Relaxed structures: P42/mnm IrO2(110) on I4/mmm Pa(101)

2 cells of IrO2(110) on 4 of Pa(101), with [001] along [1-1-1]; the film is strained by +1.0% and −2.2% in the plane and +0.0% along its normal. The learned potential PET-MAD placed the film on the substrate, for up to three pairs of terminations. DFT then relaxed up to 6 Å on each side of the interface, with the rest of the substrate held and the rest of the film rigid, and the same atoms of each slab alone.

The interface (16 Ir, 32 O and 20 Pa atoms), relaxed in r2SCAN+rVV10:
68
Lattice="3.1901 0 0 -0.0195 12.3602 0 0 0 38.4" pbc="T T F"
Pa 2.73 2.154 7.556
Pa 0.332 5.244 7.556
Pa 1.125 8.334 7.556
Pa 1.918 11.424 7.556
Pa 0.837 0.663 9.972
Pa 1.629 3.753 9.972
Pa 2.422 6.843 9.972
Pa 0.025 9.933 9.972
Pa 3.171 2.46 12.473
Pa 0.773 5.55 12.473
Pa 1.566 8.64 12.473
Pa 2.358 11.73 12.473
Pa 1.411 1.351 14.787
Pa 0.006 7.46 14.941
Pa 0.965 10.492 14.982
Pa 2.376 4.379 15.067
O 1.453 1.365 17.017
Pa 1.449 5.869 17.182
Pa 2.988 12.042 17.636
Pa 2.836 9.234 17.678
Pa 3.13 2.967 17.864
O 1.336 7.651 18.626
O 3.01 5.641 19.355
Ir 1.424 4.481 19.771
Ir 1.314 10.646 19.897
O 2.909 11.828 19.857
Ir 2.952 1.406 20.031
Ir 2.943 7.516 19.981
O 2.909 9.48 20.077
O 3.009 3.367 20.186
O 1.347 7.435 21.18
O 1.356 1.2 21.257
O 1.362 4.656 21.947
O 1.34 10.752 21.971
O 2.95 2.69 23.131
O 2.944 8.855 23.13
O 2.951 0.33 23.231
Ir 1.354 1.512 23.18
Ir 2.951 4.607 23.158
O 2.947 6.513 23.201
Ir 1.35 7.677 23.164
Ir 2.937 10.77 23.174
O 1.354 4.606 24.375
O 1.344 10.786 24.375
O 1.359 1.511 25.128
O 1.349 7.691 25.128
Ir 2.954 1.511 26.341
O 2.95 3.427 26.348
Ir 1.354 4.602 26.344
O 2.948 5.775 26.346
Ir 2.944 7.692 26.341
O 2.94 9.608 26.348
Ir 1.344 10.782 26.344
O 2.938 11.955 26.346
O 1.359 1.503 27.529
O 1.349 7.683 27.529
O 1.352 4.608 28.289
O 1.343 10.788 28.289
Ir 1.357 1.523 29.45
Ir 2.949 4.613 29.534
Ir 1.348 7.703 29.45
Ir 2.939 10.793 29.534
O 2.953 0.358 29.562
O 2.952 2.687 29.572
O 2.943 6.538 29.562
O 2.942 8.867 29.572
O 1.353 4.614 30.677
O 1.343 10.794 30.677

The strained slab of P42/mnm IrO2(110) alone (16 Ir and 32 O atoms), relaxed in r2SCAN+rVV10:
48
Lattice="3.1901 0 0 -0.0195 12.3602 0 0 0 25.6" pbc="T T F"
O 1.069 1.357 6.859
O 1.059 7.537 6.859
Ir 2.664 1.36 8.019
O 2.66 3.28 8.015
O 2.659 5.619 8.024
Ir 2.654 7.54 8.019
O 2.65 9.46 8.016
O 2.649 11.799 8.024
Ir 1.065 4.45 8.11
Ir 1.055 10.63 8.11
O 1.069 1.354 9.245
O 1.059 7.534 9.245
O 1.065 4.415 10.023
O 1.055 10.595 10.023
O 2.665 0.171 11.196
Ir 1.069 1.342 11.198
O 2.664 2.511 11.209
Ir 2.66 4.431 11.22
O 2.656 6.351 11.196
Ir 1.06 7.522 11.198
O 2.655 8.691 11.209
Ir 2.65 10.611 11.22
O 1.065 4.431 12.423
O 1.055 10.611 12.423
O 1.069 1.336 13.176
O 1.06 7.516 13.176
Ir 2.665 1.336 14.389
O 2.66 3.252 14.396
Ir 1.065 4.427 14.392
O 2.658 5.599 14.394
Ir 2.655 7.516 14.389
O 2.651 9.432 14.396
Ir 1.055 10.607 14.392
O 2.649 11.78 14.394
O 1.069 1.328 15.576
O 1.06 7.508 15.576
O 1.063 4.433 16.337
O 1.053 10.613 16.337
Ir 1.068 1.348 17.498
Ir 1.058 7.528 17.498
O 2.664 0.183 17.609
O 2.663 2.511 17.619
Ir 2.659 4.438 17.582
O 2.654 6.363 17.609
O 2.653 8.691 17.619
Ir 2.65 10.618 17.582
O 1.063 4.439 18.724
O 1.053 10.619 18.724
